Relaxed structures from a DFT study of the reaction PH3(g) + H* → PH2* + H2(g) (exchange with a surface group; the molecule's H atom bonds to the surface group's H atom, and the rest of the molecule stays on the surface) at a surface P atom on H-covered In0.5Ga0.5P(001)-2×2

They can include metastable forms and reference structures, such as a clean host or a free molecule. Learned potentials proposed many of the starting structures, and made any amorphous part.

A slab (Ga12H19In12P33), relaxed in r2SCAN+rVV10 with the first 28 atoms held:
76
Lattice="11.3226 0 0 0 11.3226 0 0 0 27.5" pbc="T T F"
H 0.646 0.646 6
H 6.308 0.646 6
H 2.184 2.184 6
H 7.846 2.184 6
H 5.015 5.015 6
H 10.676 5.015 6
H 0.646 6.308 6
H 6.308 6.308 6
H 2.184 7.846 6
H 7.846 7.846 6
H 5.015 10.676 6
H 10.676 10.676 6
P 1.415 1.415 6.929
P 7.077 1.415 6.929
P 4.246 4.246 6.929
P 9.907 4.246 6.929
P 1.415 7.077 6.929
P 7.077 7.077 6.929
P 4.246 9.907 6.929
P 9.907 9.907 6.929
Ga 2.831 0 8.344
In 8.492 0 8.344
Ga 0 2.831 8.344
Ga 5.661 2.831 8.344
In 2.831 5.661 8.344
Ga 8.492 5.661 8.344
In 0 8.492 8.344
In 5.661 8.492 8.344
P 7.232 4.104 9.648
P 4.235 1.457 9.666
P 1.407 4.131 9.731
P 9.933 1.562 9.805
P 9.797 7.074 9.768
P 4.154 7.18 9.825
P 1.479 10.017 9.769
P 7.119 9.9 9.85
Ga 0.035 0.101 10.997
Ga 2.853 2.812 11.011
In 5.75 5.638 10.995
Ga 8.568 8.583 11.089
In 5.695 0.085 11.329
Ga 8.551 2.892 11.278
In 0.001 5.625 11.256
In 2.844 8.629 11.439
P 1.491 1.405 12.293
P 4.221 4.174 12.338
P 9.963 10.026 12.294
P 7.164 7.213 12.353
P 7.183 1.578 12.825
P 9.837 4.242 12.774
P 1.468 7.006 12.89
P 4.385 9.926 12.986
Ga 5.466 2.982 13.932
Ga 3.137 5.58 13.896
Ga 5.82 8.28 13.932
Ga 8.75 11.302 13.878
In 0.081 2.659 14.007
In 2.857 0.297 14.132
In 8.482 5.945 14.116
In 11.118 8.59 14.073
P 7.705 9.377 15.014
P 2.25 3.683 15.141
P 6.295 4.957 15.091
P 4.79 6.589 15.264
P 0.698 10.701 15.281
P 10.348 0.837 15.447
P 3.863 2.173 15.506
P 9.233 7.86 15.634
H 7.309 9.848 16.289
H 6.465 4.58 16.444
H 1.969 4.098 16.465
H 0.933 10.377 16.637
P 9.689 4.14 16.924
H 8.678 3.191 17.211
H 10.629 3.566 17.816
H 9.216 5.108 17.845

A slab (Ga12H19In12P33), relaxed in r2SCAN+rVV10 with the first 28 atoms held:
76
Lattice="11.3226 0 0 0 11.3226 0 0 0 27.5" pbc="T T F"
H 0.646 0.646 6
H 6.308 0.646 6
H 2.184 2.184 6
H 7.846 2.184 6
H 5.015 5.015 6
H 10.676 5.015 6
H 0.646 6.308 6
H 6.308 6.308 6
H 2.184 7.846 6
H 7.846 7.846 6
H 5.015 10.676 6
H 10.676 10.676 6
P 1.415 1.415 6.929
P 7.077 1.415 6.929
P 4.246 4.246 6.929
P 9.907 4.246 6.929
P 1.415 7.077 6.929
P 7.077 7.077 6.929
P 4.246 9.907 6.929
P 9.907 9.907 6.929
Ga 2.831 0 8.344
In 8.492 0 8.344
Ga 0 2.831 8.344
Ga 5.661 2.831 8.344
In 2.831 5.661 8.344
Ga 8.492 5.661 8.344
In 0 8.492 8.344
In 5.661 8.492 8.344
P 4.236 1.456 9.665
P 1.402 4.135 9.733
P 7.235 4.104 9.65
P 9.934 1.563 9.806
P 9.795 7.074 9.771
P 4.155 7.179 9.825
P 7.117 9.902 9.848
P 1.479 10.015 9.767
Ga 0.035 0.098 10.993
Ga 2.853 2.813 11.004
In 5.748 5.635 10.994
Ga 8.568 8.589 11.086
In 5.693 0.083 11.333
Ga 8.55 2.889 11.285
In 0.002 5.63 11.266
In 2.846 8.629 11.438
P 1.501 1.393 12.284
P 4.218 4.172 12.334
P 7.144 7.233 12.344
P 9.966 10.026 12.293
P 7.183 1.574 12.825
P 9.838 4.244 12.793
P 1.474 7.01 12.894
P 4.382 9.922 12.991
Ga 5.463 2.979 13.926
Ga 3.139 5.575 13.896
Ga 8.754 11.298 13.881
In 0.094 2.637 13.989
Ga 5.818 8.284 13.954
In 2.859 0.294 14.139
In 8.462 5.971 14.084
In 11.123 8.596 14.076
P 7.71 9.378 15.017
P 2.25 3.68 15.134
P 6.303 4.947 15.074
P 4.794 6.573 15.274
P 0.691 10.711 15.285
P 10.341 0.851 15.451
P 3.866 2.173 15.507
P 9.238 7.854 15.632
H 7.313 9.843 16.292
H 6.502 4.558 16.42
H 1.964 4.096 16.457
H 0.928 10.383 16.64
H 7.061 6.213 18.126
P 6.747 7.568 18.398
H 5.71 7.229 19.307
H 7.724 7.661 19.425

A slab (Ga12H19In12P33), relaxed in r2SCAN+rVV10 with the first 28 atoms held:
76
Lattice="11.3226 0 0 0 11.3226 0 0 0 27.5" pbc="T T F"
H 0.646 0.646 6
H 6.308 0.646 6
H 2.184 2.184 6
H 7.846 2.184 6
H 5.015 5.015 6
H 10.676 5.015 6
H 0.646 6.308 6
H 6.308 6.308 6
H 2.184 7.846 6
H 7.846 7.846 6
H 5.015 10.676 6
H 10.676 10.676 6
P 1.415 1.415 6.929
P 7.077 1.415 6.929
P 4.246 4.246 6.929
P 9.907 4.246 6.929
P 1.415 7.077 6.929
P 7.077 7.077 6.929
P 4.246 9.907 6.929
P 9.907 9.907 6.929
Ga 2.831 0 8.344
In 8.492 0 8.344
Ga 0 2.831 8.344
Ga 5.661 2.831 8.344
In 2.831 5.661 8.344
Ga 8.492 5.661 8.344
In 0 8.492 8.344
In 5.661 8.492 8.344
P 4.236 1.457 9.665
P 1.405 4.131 9.733
P 7.234 4.104 9.65
P 9.932 1.563 9.807
P 9.799 7.072 9.77
P 4.152 7.181 9.824
P 7.117 9.904 9.848
P 1.48 10.014 9.768
Ga 0.034 0.097 10.992
Ga 2.855 2.812 11.01
In 5.744 5.634 10.991
Ga 8.571 8.59 11.082
In 5.695 0.086 11.331
Ga 8.549 2.889 11.287
In 0.005 5.626 11.264
In 2.846 8.63 11.441
P 1.501 1.391 12.284
P 4.221 4.17 12.341
P 7.147 7.232 12.334
P 9.964 10.027 12.294
P 7.181 1.574 12.83
P 9.839 4.241 12.79
P 1.472 7.008 12.893
P 4.384 9.928 12.989
Ga 5.466 2.981 13.938
Ga 3.138 5.578 13.898
Ga 5.818 8.285 13.937
Ga 8.752 11.299 13.883
In 0.093 2.635 13.988
In 2.856 0.294 14.143
In 8.462 5.969 14.077
In 11.122 8.594 14.073
P 7.712 9.368 15.018
P 2.242 3.682 15.134
P 6.309 4.954 15.079
P 4.8 6.581 15.26
P 0.69 10.707 15.287
P 10.341 0.849 15.451
P 3.858 2.177 15.51
P 9.241 7.845 15.626
H 7.323 9.837 16.296
H 6.515 4.597 16.432
H 1.946 4.091 16.457
H 0.927 10.378 16.642
H 4.028 4.297 17.758
H 3.3 6.099 18.459
P 4.428 5.277 18.704
H 3.8 4.597 19.782

A slab (Ga12H17In12P33), relaxed in r2SCAN+rVV10 with the first 28 atoms held:
74
Lattice="11.3226 0 0 0 11.3226 0 0 0 27.5" pbc="T T F"
H 0.646 0.646 6
H 6.308 0.646 6
H 2.184 2.184 6
H 7.846 2.184 6
H 5.015 5.015 6
H 10.676 5.015 6
H 0.646 6.308 6
H 6.308 6.308 6
H 2.184 7.846 6
H 7.846 7.846 6
H 5.015 10.676 6
H 10.676 10.676 6
P 1.415 1.415 6.929
P 7.077 1.415 6.929
P 4.246 4.246 6.929
P 9.907 4.246 6.929
P 1.415 7.077 6.929
P 7.077 7.077 6.929
P 4.246 9.907 6.929
P 9.907 9.907 6.929
Ga 2.831 0 8.344
In 8.492 0 8.344
Ga 0 2.831 8.344
Ga 5.661 2.831 8.344
In 2.831 5.661 8.344
Ga 8.492 5.661 8.344
In 0 8.492 8.344
In 5.661 8.492 8.344
P 4.231 1.464 9.661
P 1.401 4.133 9.738
P 7.233 4.106 9.657
P 9.932 1.566 9.804
P 9.795 7.075 9.761
P 4.159 7.173 9.824
P 7.115 9.906 9.848
P 1.481 10.014 9.767
Ga 0.03 0.1 10.975
Ga 2.873 2.832 11.014
In 5.742 5.631 11.02
Ga 8.552 8.569 11.078
In 5.688 0.098 11.321
Ga 8.557 2.886 11.29
In 11.313 5.635 11.26
In 2.847 8.622 11.435
P 1.51 1.383 12.275
P 9.974 10.006 12.276
P 4.238 4.159 12.372
P 7.159 7.216 12.353
P 7.159 1.599 12.826
P 9.796 4.286 12.8
P 1.487 6.988 12.886
P 4.394 9.919 12.97
Ga 8.604 11.216 13.761
In 0.213 2.822 13.886
Ga 3.204 5.614 13.919
Ga 5.781 8.238 13.935
In 11.072 8.497 14.041
In 2.934 0.332 14.112
Ga 5.549 3.138 14.053
In 8.262 5.863 14.191
P 7.685 9.348 15.011
P 10.444 0.785 15.114
P 2.296 3.707 15.165
P 0.776 10.607 15.228
P 4.831 6.568 15.32
P 3.874 2.177 15.531
P 6.327 4.875 15.481
P 9.21 7.835 15.62
H 7.311 9.884 16.269
H 1.92 4.08 16.478
H 0.841 10.44 16.631
P 9.695 1.277 17.11
H 9.59 11.262 17.58
H 10.961 1.497 17.718
